Relaxed structures from a DFT study of interstitial N at the coherent twin boundary on (10-12) in Ru (P63/mmc)

They can include metastable forms and reference structures, such as a clean host or a free molecule. Learned potentials proposed many of the starting structures, and made any amorphous part.

A guest at one site (NRu264), relaxed in r2SCAN:
265
Lattice="8.1128 -6.3332 0 8.1128 6.3332 0 0 0 34.8499" pbc="T T T"
Ru 5.412 -0.388 0.44
Ru 8.119 -0.394 0.45
Ru 10.811 -0.394 0.45
Ru 13.518 -0.388 0.44
Ru 2.706 -0.39 0.451
Ru 8.111 5.943 0.451
Ru 5.407 -4.137 0.956
Ru 8.107 -4.146 0.958
Ru 10.823 -4.146 0.958
Ru 5.41 2.196 0.956
Ru 8.111 2.196 0.964
Ru 10.819 2.196 0.964
Ru 9.465 -2.077 1.924
Ru 4.054 -2.135 2.01
Ru 6.721 -2.126 1.975
Ru 12.209 -2.126 1.975
Ru 6.763 4.199 2.01
Ru 9.465 4.202 2.008
Ru 4.063 0.446 2.537
Ru 14.867 0.446 2.537
Ru 6.758 0.467 2.548
Ru 9.465 0.508 2.53
Ru 12.173 0.467 2.548
Ru 1.352 0.452 2.55
Ru 5.416 -3.854 3.616
Ru 8.02 -3.921 3.638
Ru 10.91 -3.921 3.638
Ru 5.402 2.479 3.616
Ru 8.119 2.488 3.611
Ru 10.812 2.488 3.611
N 9.465 -2.546 3.936
Ru 2.697 -1.275 4.107
Ru 5.411 -1.26 4.109
Ru 13.52 -1.26 4.109
Ru 8.003 -1.203 4.077
Ru 10.928 -1.203 4.077
Ru 8.12 5.059 4.107
Ru 1.352 0.679 5.211
Ru 4.054 0.73 5.187
Ru 6.754 0.741 5.201
Ru 9.465 0.743 5.194
Ru 12.176 0.741 5.201
Ru 14.876 0.73 5.187
Ru 4.053 -3.022 5.719
Ru 6.765 3.311 5.719
Ru 9.465 3.309 5.721
Ru 6.719 -3.024 5.767
Ru 12.211 -3.024 5.767
Ru 9.465 -3.065 5.86
Ru 2.707 -1.035 6.697
Ru 5.406 -1.03 6.706
Ru 8.106 -1.009 6.699
Ru 10.824 -1.009 6.699
Ru 13.524 -1.03 6.706
Ru 8.111 5.298 6.697
Ru 8.112 -4.64 7.35
Ru 2.705 1.693 7.35
Ru 5.409 1.69 7.346
Ru 8.111 1.688 7.329
Ru 10.819 1.688 7.329
Ru 13.522 1.69 7.346
Ru 9.465 3.58 8.645
Ru 4.057 -2.753 8.653
Ru 9.465 -2.762 8.654
Ru 6.757 -2.75 8.653
Ru 12.174 -2.75 8.653
Ru 1.352 -0.166 8.654
Ru 4.064 -0.168 8.657
Ru 6.763 -0.162 8.656
Ru 9.465 -0.165 8.652
Ru 12.167 -0.162 8.656
Ru 14.867 -0.168 8.657
Ru 6.761 3.58 8.653
Ru 8.112 -4.646 9.964
Ru 2.705 1.687 9.964
Ru 5.41 1.69 9.96
Ru 8.114 1.692 9.952
Ru 10.816 1.692 9.952
Ru 13.521 1.69 9.96
Ru 2.704 -1.043 10.601
Ru 5.409 -1.045 10.603
Ru 8.114 -1.046 10.602
Ru 10.816 -1.046 10.602
Ru 13.521 -1.045 10.603
Ru 8.113 5.29 10.601
Ru 4.056 -3.04 11.567
Ru 6.762 -3.039 11.572
Ru 9.465 -3.041 11.579
Ru 12.169 -3.039 11.572
Ru 6.762 3.293 11.567
Ru 9.465 3.292 11.568
Ru 1.352 0.714 12.101
Ru 4.057 0.713 12.101
Ru 6.762 0.712 12.098
Ru 9.465 0.712 12.099
Ru 12.168 0.712 12.098
Ru 14.874 0.713 12.101
Ru 2.704 -1.277 13.177
Ru 5.409 -1.276 13.178
Ru 8.113 -1.276 13.178
Ru 10.818 -1.276 13.178
Ru 13.522 -1.276 13.178
Ru 8.113 5.057 13.177
Ru 5.408 -3.865 13.671
Ru 8.112 -3.866 13.674
Ru 10.818 -3.866 13.674
Ru 5.409 2.468 13.671
Ru 8.113 2.468 13.671
Ru 10.817 2.468 13.671
Ru 1.352 0.449 14.729
Ru 4.057 0.45 14.728
Ru 6.761 0.45 14.727
Ru 9.465 0.45 14.728
Ru 12.17 0.45 14.727
Ru 14.874 0.45 14.728
Ru 4.056 -2.144 15.268
Ru 6.761 -2.144 15.269
Ru 9.465 -2.143 15.269
Ru 12.17 -2.144 15.269
Ru 6.761 4.19 15.268
Ru 9.465 4.189 15.268
Ru 5.409 -4.151 16.305
Ru 8.113 -4.151 16.306
Ru 10.817 -4.151 16.306
Ru 5.409 2.182 16.305
Ru 8.113 2.182 16.305
Ru 10.817 2.182 16.305
Ru 2.705 -0.402 16.823
Ru 5.409 -0.402 16.823
Ru 8.113 -0.401 16.823
Ru 10.817 -0.401 16.823
Ru 13.522 -0.402 16.823
Ru 8.113 5.931 16.823
Ru 4.057 -2.421 17.889
Ru 6.761 -2.421 17.889
Ru 9.465 -2.421 17.889
Ru 12.17 -2.421 17.889
Ru 6.761 3.912 17.889
Ru 9.465 3.912 17.889
Ru 6.761 -5.005 18.408
Ru 9.465 -5.005 18.408
Ru 4.057 1.328 18.408
Ru 6.761 1.328 18.407
Ru 9.465 1.328 18.407
Ru 12.17 1.328 18.407
Ru 2.704 -0.68 19.444
Ru 5.409 -0.679 19.444
Ru 8.113 -0.68 19.444
Ru 10.817 -0.68 19.444
Ru 13.522 -0.679 19.444
Ru 8.113 5.654 19.444
Ru 5.409 -3.272 19.984
Ru 8.113 -3.272 19.984
Ru 10.817 -3.272 19.984
Ru 5.409 3.061 19.984
Ru 8.113 3.061 19.984
Ru 10.818 3.061 19.984
Ru 1.352 1.043 21.041
Ru 4.057 1.043 21.041
Ru 6.761 1.043 21.04
Ru 9.465 1.043 21.04
Ru 12.17 1.043 21.04
Ru 14.874 1.043 21.041
Ru 4.057 -1.546 21.534
Ru 6.761 -1.546 21.534
Ru 9.465 -1.546 21.534
Ru 12.17 -1.546 21.534
Ru 6.761 4.787 21.534
Ru 9.465 4.787 21.534
Ru 5.409 -3.536 22.612
Ru 8.113 -3.535 22.612
Ru 10.817 -3.535 22.612
Ru 5.409 2.797 22.612
Ru 8.113 2.798 22.611
Ru 10.817 2.798 22.611
Ru 8.113 -6.116 23.144
Ru 2.704 0.217 23.144
Ru 5.409 0.217 23.144
Ru 8.113 0.217 23.144
Ru 10.817 0.217 23.144
Ru 13.522 0.217 23.144
Ru 4.057 -1.78 24.11
Ru 6.761 -1.78 24.11
Ru 9.465 -1.779 24.109
Ru 12.169 -1.78 24.11
Ru 6.761 4.553 24.11
Ru 9.465 4.553 24.11
Ru 6.761 -4.508 24.75
Ru 4.057 1.825 24.75
Ru 9.465 1.826 24.75
Ru 9.465 -4.509 24.75
Ru 6.761 1.824 24.75
Ru 12.17 1.824 24.75
Ru 5.407 -2.656 26.058
Ru 8.115 -2.656 26.058
Ru 10.816 -2.656 26.058
Ru 2.705 -0.066 26.058
Ru 5.409 -0.067 26.058
Ru 8.113 -0.067 26.056
Ru 10.817 -0.067 26.056
Ru 13.522 -0.067 26.058
Ru 5.41 3.678 26.058
Ru 8.112 3.678 26.059
Ru 10.818 3.678 26.059
Ru 8.113 6.267 26.058
Ru 6.761 -4.505 27.366
Ru 9.465 -4.508 27.364
Ru 4.056 1.828 27.366
Ru 6.761 1.825 27.365
Ru 9.465 1.826 27.367
Ru 12.169 1.825 27.365
Ru 4.057 -1.774 28.006
Ru 6.761 -1.776 28.005
Ru 9.465 -1.775 28.006
Ru 12.169 -1.776 28.005
Ru 6.76 4.559 28.006
Ru 9.465 4.558 28.006
Ru 8.113 -6.111 28.973
Ru 2.704 0.222 28.973
Ru 5.409 0.222 28.974
Ru 8.113 0.223 28.974
Ru 10.817 0.223 28.974
Ru 13.521 0.222 28.974
Ru 5.409 -3.529 29.504
Ru 8.113 -3.529 29.502
Ru 10.817 -3.529 29.502
Ru 5.408 2.804 29.504
Ru 8.113 2.805 29.504
Ru 10.818 2.805 29.504
Ru 4.056 -1.538 30.581
Ru 6.761 -1.538 30.582
Ru 9.465 -1.538 30.582
Ru 12.169 -1.538 30.582
Ru 6.761 4.795 30.581
Ru 9.465 4.795 30.584
Ru 1.352 1.049 31.076
Ru 4.057 1.05 31.076
Ru 6.761 1.051 31.074
Ru 9.465 1.054 31.077
Ru 12.169 1.051 31.074
Ru 14.873 1.05 31.076
Ru 5.407 -3.264 32.131
Ru 8.112 -3.264 32.126
Ru 10.819 -3.264 32.126
Ru 5.411 3.07 32.131
Ru 8.114 3.069 32.133
Ru 10.817 3.069 32.133
Ru 2.703 -0.67 32.674
Ru 5.408 -0.668 32.671
Ru 8.111 -0.669 32.673
Ru 10.819 -0.669 32.673
Ru 13.522 -0.668 32.671
Ru 8.115 5.663 32.674
Ru 6.762 -4.995 33.707
Ru 9.465 -4.99 33.714
Ru 4.056 1.339 33.707
Ru 6.757 1.345 33.705
Ru 9.465 1.341 33.706
Ru 12.173 1.345 33.705
Ru 4.056 -2.407 34.229
Ru 6.758 -2.412 34.222
Ru 9.465 -2.412 34.207
Ru 12.173 -2.412 34.222
Ru 6.761 3.926 34.229
Ru 9.465 3.928 34.234

A guest at one site (NRu264), relaxed in r2SCAN:
265
Lattice="8.1128 -6.3332 0 8.1128 6.3332 0 0 0 34.8499" pbc="T T T"
Ru 2.71 -0.408 0.443
Ru 5.417 -0.395 0.443
Ru 13.513 -0.395 0.443
Ru 8.107 5.925 0.443
Ru 8.119 -0.394 0.455
Ru 10.811 -0.394 0.455
Ru 8.02 -4.123 0.912
Ru 10.91 -4.123 0.912
Ru 5.415 -4.142 0.968
Ru 5.402 2.191 0.968
Ru 8.116 2.186 0.971
Ru 10.814 2.186 0.971
Ru 4.056 -2.146 2.014
Ru 6.72 -2.102 2.015
Ru 12.21 -2.102 2.015
Ru 9.465 -2.021 1.953
Ru 6.761 4.187 2.014
Ru 9.465 4.178 2.007
N 9.465 -3.993 2.32
Ru 1.352 0.355 2.615
Ru 4.098 0.424 2.554
Ru 14.833 0.424 2.554
Ru 6.761 0.469 2.56
Ru 9.465 0.481 2.565
Ru 12.169 0.469 2.56
Ru 5.415 -3.861 3.628
Ru 5.402 2.472 3.628
Ru 8.118 2.479 3.62
Ru 10.812 2.479 3.62
Ru 8.003 -3.882 3.684
Ru 10.927 -3.882 3.684
Ru 2.698 -1.271 4.112
Ru 5.403 -1.272 4.125
Ru 8.109 -1.259 4.121
Ru 10.821 -1.259 4.121
Ru 13.527 -1.272 4.125
Ru 8.119 5.062 4.112
Ru 1.352 0.702 5.249
Ru 4.057 0.724 5.19
Ru 6.762 0.718 5.199
Ru 9.465 0.721 5.193
Ru 12.168 0.718 5.199
Ru 14.873 0.724 5.19
Ru 4.061 -3.039 5.735
Ru 6.757 3.294 5.735
Ru 9.465 3.299 5.734
Ru 6.753 -3.024 5.761
Ru 9.465 -3.026 5.756
Ru 12.177 -3.024 5.761
Ru 2.713 -1.039 6.702
Ru 5.406 -1.037 6.706
Ru 8.113 -1.034 6.698
Ru 10.818 -1.034 6.698
Ru 13.524 -1.037 6.706
Ru 8.104 5.294 6.702
Ru 5.411 1.691 7.344
Ru 8.115 1.693 7.339
Ru 10.815 1.693 7.339
Ru 13.519 1.691 7.344
Ru 8.115 -4.641 7.353
Ru 2.702 1.692 7.353
Ru 4.056 -2.75 8.654
Ru 9.465 -2.751 8.654
Ru 6.758 -2.748 8.658
Ru 12.172 -2.748 8.658
Ru 1.352 -0.164 8.651
Ru 4.058 -0.162 8.652
Ru 6.763 -0.16 8.652
Ru 9.465 -0.161 8.651
Ru 12.167 -0.16 8.652
Ru 14.872 -0.162 8.652
Ru 6.761 3.583 8.654
Ru 9.465 3.582 8.651
Ru 8.113 -4.643 9.963
Ru 2.704 1.69 9.963
Ru 5.409 1.69 9.961
Ru 8.113 1.69 9.959
Ru 10.817 1.69 9.959
Ru 13.521 1.69 9.961
Ru 2.704 -1.04 10.6
Ru 5.41 -1.04 10.6
Ru 8.113 -1.039 10.6
Ru 10.817 -1.039 10.6
Ru 13.52 -1.04 10.6
Ru 8.113 5.294 10.6
Ru 4.056 -3.036 11.567
Ru 6.761 -3.036 11.569
Ru 9.465 -3.036 11.569
Ru 12.169 -3.036 11.569
Ru 6.761 3.297 11.567
Ru 9.465 3.297 11.568
Ru 1.352 0.717 12.099
Ru 4.057 0.717 12.099
Ru 6.761 0.717 12.099
Ru 9.465 0.717 12.099
Ru 12.169 0.717 12.099
Ru 14.873 0.717 12.099
Ru 2.705 -1.273 13.176
Ru 5.408 -1.273 13.177
Ru 8.113 -1.273 13.177
Ru 10.817 -1.273 13.177
Ru 13.522 -1.273 13.177
Ru 8.112 5.06 13.176
Ru 5.409 -3.863 13.67
Ru 8.113 -3.863 13.671
Ru 10.817 -3.863 13.671
Ru 5.409 2.471 13.67
Ru 8.113 2.471 13.67
Ru 10.817 2.471 13.67
Ru 1.352 0.453 14.727
Ru 4.056 0.453 14.727
Ru 6.761 0.452 14.727
Ru 9.465 0.453 14.727
Ru 12.169 0.452 14.727
Ru 14.874 0.453 14.727
Ru 4.056 -2.14 15.267
Ru 6.761 -2.14 15.267
Ru 9.465 -2.14 15.267
Ru 12.169 -2.14 15.267
Ru 6.761 4.193 15.267
Ru 9.465 4.193 15.267
Ru 5.408 -4.148 16.303
Ru 8.113 -4.148 16.303
Ru 10.817 -4.148 16.303
Ru 5.409 2.185 16.303
Ru 8.113 2.185 16.303
Ru 10.817 2.185 16.303
Ru 2.704 -0.399 16.822
Ru 5.409 -0.399 16.822
Ru 8.113 -0.399 16.822
Ru 10.817 -0.399 16.822
Ru 13.521 -0.399 16.822
Ru 8.113 5.934 16.822
Ru 4.057 -2.419 17.888
Ru 6.761 -2.419 17.887
Ru 9.465 -2.419 17.888
Ru 12.169 -2.419 17.887
Ru 6.761 3.914 17.888
Ru 9.465 3.915 17.887
Ru 6.761 -5.003 18.406
Ru 9.465 -5.002 18.406
Ru 4.056 1.331 18.406
Ru 6.761 1.331 18.406
Ru 9.465 1.331 18.406
Ru 12.169 1.331 18.406
Ru 2.704 -0.677 19.442
Ru 5.409 -0.677 19.442
Ru 8.113 -0.677 19.442
Ru 10.817 -0.677 19.442
Ru 13.521 -0.677 19.442
Ru 8.113 5.656 19.442
Ru 5.409 -3.27 19.982
Ru 8.113 -3.27 19.982
Ru 10.817 -3.27 19.982
Ru 5.409 3.063 19.982
Ru 8.113 3.063 19.982
Ru 10.817 3.063 19.982
Ru 1.352 1.045 21.039
Ru 4.057 1.045 21.039
Ru 6.761 1.044 21.039
Ru 9.465 1.045 21.039
Ru 12.169 1.044 21.039
Ru 14.873 1.045 21.039
Ru 4.057 -1.545 21.532
Ru 6.761 -1.545 21.532
Ru 9.465 -1.544 21.532
Ru 12.169 -1.545 21.532
Ru 6.761 4.788 21.532
Ru 9.465 4.789 21.532
Ru 5.409 -3.534 22.61
Ru 8.113 -3.534 22.61
Ru 10.817 -3.534 22.61
Ru 5.409 2.799 22.61
Ru 8.113 2.799 22.61
Ru 10.817 2.799 22.61
Ru 8.113 -6.115 23.141
Ru 2.705 0.218 23.141
Ru 5.409 0.218 23.142
Ru 8.113 0.218 23.142
Ru 10.817 0.218 23.142
Ru 13.521 0.218 23.142
Ru 4.057 -1.778 24.108
Ru 6.761 -1.778 24.109
Ru 9.465 -1.778 24.108
Ru 12.169 -1.778 24.109
Ru 6.761 4.555 24.108
Ru 9.465 4.555 24.108
Ru 6.761 -4.508 24.748
Ru 9.465 -4.509 24.748
Ru 4.056 1.825 24.748
Ru 6.761 1.824 24.75
Ru 9.465 1.825 24.749
Ru 12.169 1.824 24.75
Ru 5.409 -2.656 26.056
Ru 8.114 -2.656 26.056
Ru 10.816 -2.656 26.056
Ru 2.704 -0.067 26.058
Ru 5.409 -0.067 26.056
Ru 8.113 -0.067 26.057
Ru 10.817 -0.067 26.057
Ru 13.521 -0.067 26.056
Ru 5.408 3.677 26.056
Ru 8.113 3.678 26.056
Ru 10.817 3.678 26.056
Ru 8.113 6.266 26.058
Ru 6.761 -4.507 27.365
Ru 9.465 -4.508 27.362
Ru 4.056 1.827 27.365
Ru 6.76 1.827 27.364
Ru 9.465 1.827 27.367
Ru 12.17 1.827 27.364
Ru 4.057 -1.777 28.004
Ru 6.762 -1.778 28.003
Ru 9.465 -1.774 28.004
Ru 12.168 -1.778 28.003
Ru 6.76 4.556 28.004
Ru 9.465 4.553 28.005
Ru 8.115 -6.114 28.969
Ru 2.702 0.22 28.969
Ru 5.41 0.22 28.971
Ru 8.111 0.222 28.973
Ru 10.819 0.222 28.973
Ru 13.52 0.22 28.971
Ru 5.408 -3.531 29.502
Ru 8.113 -3.531 29.501
Ru 10.817 -3.531 29.501
Ru 5.409 2.802 29.502
Ru 8.113 2.802 29.503
Ru 10.817 2.802 29.503
Ru 4.055 -1.543 30.579
Ru 6.76 -1.539 30.58
Ru 9.465 -1.54 30.582
Ru 12.17 -1.539 30.58
Ru 6.762 4.791 30.579
Ru 9.465 4.793 30.585
Ru 1.352 1.049 31.071
Ru 4.058 1.048 31.07
Ru 6.761 1.05 31.073
Ru 9.465 1.049 31.077
Ru 12.169 1.05 31.073
Ru 14.872 1.048 31.07
Ru 5.407 -3.264 32.133
Ru 8.111 -3.268 32.122
Ru 10.819 -3.268 32.122
Ru 5.41 3.069 32.133
Ru 8.116 3.068 32.135
Ru 10.814 3.068 32.135
Ru 2.707 -0.673 32.675
Ru 5.41 -0.67 32.665
Ru 8.107 -0.67 32.672
Ru 10.823 -0.67 32.672
Ru 13.52 -0.67 32.665
Ru 8.11 5.66 32.675
Ru 6.751 -5.008 33.691
Ru 9.465 -5.001 33.698
Ru 4.066 1.325 33.691
Ru 6.756 1.342 33.707
Ru 9.465 1.34 33.708
Ru 12.174 1.342 33.707
Ru 4.056 -2.412 34.231
Ru 6.761 -2.421 34.238
Ru 9.465 -2.394 34.182
Ru 12.169 -2.421 34.238
Ru 6.762 3.921 34.231
Ru 9.465 3.92 34.239

A guest at one site (NRu264), relaxed in r2SCAN:
265
Lattice="8.1128 -6.3332 0 8.1128 6.3332 0 0 0 34.8499" pbc="T T T"
Ru 2.704 -0.441 0.403
Ru 5.437 -0.41 0.418
Ru 10.817 -0.407 0.446
Ru 8.085 5.924 0.418
Ru 8.121 -0.402 0.45
Ru 13.513 -0.402 0.45
Ru 10.817 -4.12 0.781
Ru 5.418 -4.149 0.965
Ru 8.1 -4.146 0.961
Ru 5.421 2.188 0.961
Ru 8.104 2.184 0.965
Ru 10.817 2.167 0.953
Ru 4.06 -2.172 2.009
Ru 6.77 -2.141 2.01
Ru 9.462 -2.111 2.023
Ru 12.172 -2.111 2.023
Ru 6.751 4.192 2.01
Ru 9.462 4.161 2.009
Ru 1.223 0.33 2.511
Ru 4.186 0.33 2.511
Ru 9.472 0.466 2.549
Ru 12.163 0.466 2.549
N 2.704 1.484 2.51
Ru 6.768 0.469 2.552
Ru 14.867 0.469 2.552
Ru 5.417 -3.856 3.621
Ru 8.107 -3.831 3.647
Ru 5.414 2.502 3.647
Ru 8.105 2.477 3.621
Ru 10.817 2.478 3.604
Ru 10.817 -3.621 3.886
Ru 2.704 -1.277 4.115
Ru 5.409 -1.274 4.123
Ru 8.111 -1.25 4.118
Ru 13.524 -1.25 4.118
Ru 10.817 -1.16 4.125
Ru 8.113 5.06 4.123
Ru 1.346 0.74 5.224
Ru 4.063 0.74 5.224
Ru 6.754 0.734 5.193
Ru 14.88 0.734 5.193
Ru 9.455 0.751 5.2
Ru 12.18 0.751 5.2
Ru 4.047 -3.013 5.724
Ru 6.765 -3.017 5.742
Ru 6.757 3.316 5.742
Ru 9.475 3.321 5.724
Ru 9.408 -2.985 5.833
Ru 12.227 -2.985 5.833
Ru 2.704 -1.015 6.699
Ru 5.406 -1.019 6.704
Ru 8.098 -0.989 6.7
Ru 10.817 -0.996 6.706
Ru 13.536 -0.989 6.7
Ru 8.115 5.314 6.704
Ru 8.112 1.717 7.346
Ru 10.817 1.708 7.339
Ru 13.522 1.717 7.346
Ru 8.113 -4.636 7.355
Ru 2.704 1.701 7.359
Ru 5.409 1.697 7.355
Ru 6.762 -2.736 8.65
Ru 6.76 3.597 8.65
Ru 4.056 -2.738 8.658
Ru 9.465 -2.739 8.658
Ru 12.169 -2.739 8.658
Ru 1.358 -0.152 8.658
Ru 4.051 -0.152 8.658
Ru 6.769 -0.147 8.662
Ru 9.458 -0.143 8.656
Ru 12.177 -0.143 8.656
Ru 14.866 -0.147 8.662
Ru 9.465 3.596 8.658
Ru 8.113 -4.631 9.967
Ru 2.704 1.703 9.968
Ru 5.408 1.702 9.967
Ru 8.111 1.708 9.959
Ru 10.817 1.699 9.964
Ru 13.523 1.708 9.959
Ru 2.704 -1.03 10.609
Ru 5.409 -1.032 10.603
Ru 8.115 -1.033 10.605
Ru 10.817 -1.031 10.599
Ru 13.52 -1.033 10.605
Ru 8.112 5.302 10.603
Ru 4.057 -3.027 11.571
Ru 6.761 -3.028 11.574
Ru 9.466 -3.029 11.579
Ru 12.168 -3.029 11.579
Ru 6.761 3.305 11.574
Ru 9.465 3.306 11.571
Ru 1.351 0.724 12.103
Ru 4.057 0.724 12.103
Ru 6.761 0.724 12.103
Ru 9.465 0.724 12.101
Ru 12.169 0.724 12.101
Ru 14.873 0.724 12.103
Ru 2.704 -1.266 13.18
Ru 5.409 -1.266 13.179
Ru 8.113 -1.265 13.179
Ru 10.817 -1.266 13.179
Ru 13.521 -1.265 13.179
Ru 8.112 5.067 13.179
Ru 5.408 -3.855 13.673
Ru 8.112 -3.857 13.675
Ru 10.817 -3.856 13.674
Ru 5.409 2.477 13.675
Ru 8.113 2.478 13.673
Ru 10.817 2.478 13.672
Ru 1.352 0.458 14.73
Ru 4.057 0.458 14.73
Ru 6.761 0.458 14.729
Ru 9.465 0.459 14.728
Ru 12.169 0.459 14.728
Ru 14.874 0.458 14.729
Ru 4.057 -2.136 15.269
Ru 6.761 -2.136 15.269
Ru 9.465 -2.135 15.269
Ru 12.169 -2.135 15.269
Ru 6.761 4.197 15.269
Ru 9.465 4.198 15.269
Ru 5.409 -4.144 16.305
Ru 8.113 -4.144 16.305
Ru 10.817 -4.145 16.306
Ru 5.409 2.189 16.305
Ru 8.113 2.189 16.305
Ru 10.817 2.189 16.304
Ru 2.704 -0.395 16.823
Ru 5.409 -0.396 16.823
Ru 8.113 -0.395 16.822
Ru 10.817 -0.395 16.823
Ru 13.522 -0.395 16.822
Ru 8.113 5.938 16.823
Ru 4.056 -2.416 17.888
Ru 6.761 -2.416 17.889
Ru 9.465 -2.416 17.888
Ru 12.17 -2.416 17.888
Ru 6.761 3.917 17.889
Ru 9.465 3.917 17.888
Ru 6.761 -5 18.406
Ru 9.465 -5 18.406
Ru 4.057 1.333 18.406
Ru 6.761 1.333 18.406
Ru 9.465 1.333 18.406
Ru 12.169 1.333 18.406
Ru 2.704 -0.676 19.442
Ru 5.409 -0.676 19.442
Ru 8.113 -0.676 19.442
Ru 10.817 -0.675 19.442
Ru 13.522 -0.676 19.442
Ru 8.113 5.658 19.442
Ru 5.409 -3.27 19.982
Ru 8.113 -3.269 19.982
Ru 10.817 -3.269 19.982
Ru 5.409 3.064 19.982
Ru 8.113 3.064 19.982
Ru 10.817 3.064 19.982
Ru 1.352 1.045 21.038
Ru 4.057 1.045 21.038
Ru 6.761 1.045 21.038
Ru 9.465 1.045 21.038
Ru 12.169 1.045 21.038
Ru 14.874 1.045 21.038
Ru 4.057 -1.545 21.532
Ru 6.761 -1.545 21.532
Ru 9.465 -1.545 21.531
Ru 12.169 -1.545 21.531
Ru 6.761 4.788 21.532
Ru 9.465 4.788 21.532
Ru 5.409 -3.535 22.609
Ru 8.113 -3.535 22.609
Ru 10.817 -3.535 22.608
Ru 5.409 2.798 22.609
Ru 8.113 2.798 22.609
Ru 10.817 2.798 22.609
Ru 8.113 -6.116 23.138
Ru 2.704 0.217 23.138
Ru 5.409 0.217 23.138
Ru 8.113 0.217 23.139
Ru 10.817 0.217 23.138
Ru 13.521 0.217 23.139
Ru 4.057 -1.78 24.106
Ru 6.761 -1.779 24.106
Ru 9.465 -1.78 24.107
Ru 12.169 -1.78 24.107
Ru 6.761 4.554 24.106
Ru 9.465 4.554 24.106
Ru 6.761 -4.514 24.746
Ru 9.466 -4.513 24.746
Ru 4.056 1.82 24.746
Ru 6.761 1.819 24.746
Ru 9.465 1.819 24.747
Ru 12.169 1.819 24.747
Ru 10.817 3.67 26.05
Ru 5.409 -2.663 26.05
Ru 8.113 -2.663 26.051
Ru 10.817 -2.661 26.052
Ru 2.704 -0.075 26.051
Ru 5.408 -0.074 26.053
Ru 8.113 -0.074 26.052
Ru 10.817 -0.073 26.056
Ru 13.522 -0.074 26.052
Ru 5.408 3.67 26.051
Ru 8.112 3.67 26.05
Ru 8.113 6.26 26.053
Ru 6.761 -4.515 27.36
Ru 9.465 -4.514 27.36
Ru 4.057 1.819 27.36
Ru 6.76 1.818 27.36
Ru 9.465 1.82 27.363
Ru 12.169 1.82 27.363
Ru 4.057 -1.788 27.998
Ru 6.762 -1.786 27.997
Ru 9.465 -1.786 28
Ru 12.169 -1.786 28
Ru 6.76 4.548 27.997
Ru 9.465 4.545 27.998
Ru 8.113 -6.122 28.963
Ru 2.704 0.207 28.958
Ru 5.409 0.211 28.963
Ru 8.114 0.212 28.968
Ru 10.817 0.208 28.961
Ru 13.521 0.212 28.968
Ru 5.41 -3.542 29.495
Ru 8.113 -3.54 29.495
Ru 10.817 -3.542 29.497
Ru 5.408 2.793 29.495
Ru 8.112 2.792 29.495
Ru 10.817 2.791 29.499
Ru 4.056 -1.553 30.573
Ru 6.762 -1.552 30.57
Ru 9.465 -1.549 30.579
Ru 12.169 -1.549 30.579
Ru 6.76 4.782 30.57
Ru 9.465 4.781 30.573
Ru 1.352 1.038 31.061
Ru 4.057 1.038 31.061
Ru 6.761 1.037 31.068
Ru 9.466 1.04 31.072
Ru 12.169 1.04 31.072
Ru 14.873 1.037 31.068
Ru 5.409 -3.277 32.127
Ru 8.111 -3.275 32.121
Ru 10.817 -3.28 32.119
Ru 10.817 3.047 32.119
Ru 5.411 3.058 32.121
Ru 8.113 3.056 32.127
Ru 5.413 -0.697 32.648
Ru 8.108 5.636 32.648
Ru 2.704 -0.685 32.657
Ru 8.11 -0.678 32.661
Ru 10.817 -0.681 32.668
Ru 13.525 -0.678 32.661
Ru 6.762 -5.016 33.698
Ru 9.441 -5.014 33.678
Ru 4.081 1.319 33.678
Ru 6.76 1.317 33.698
Ru 9.463 1.326 33.707
Ru 12.172 1.326 33.707
Ru 4.06 -2.428 34.225
Ru 6.767 -2.427 34.228
Ru 9.451 -2.417 34.226
Ru 12.183 -2.417 34.226
Ru 6.754 3.906 34.228
Ru 9.461 3.905 34.225
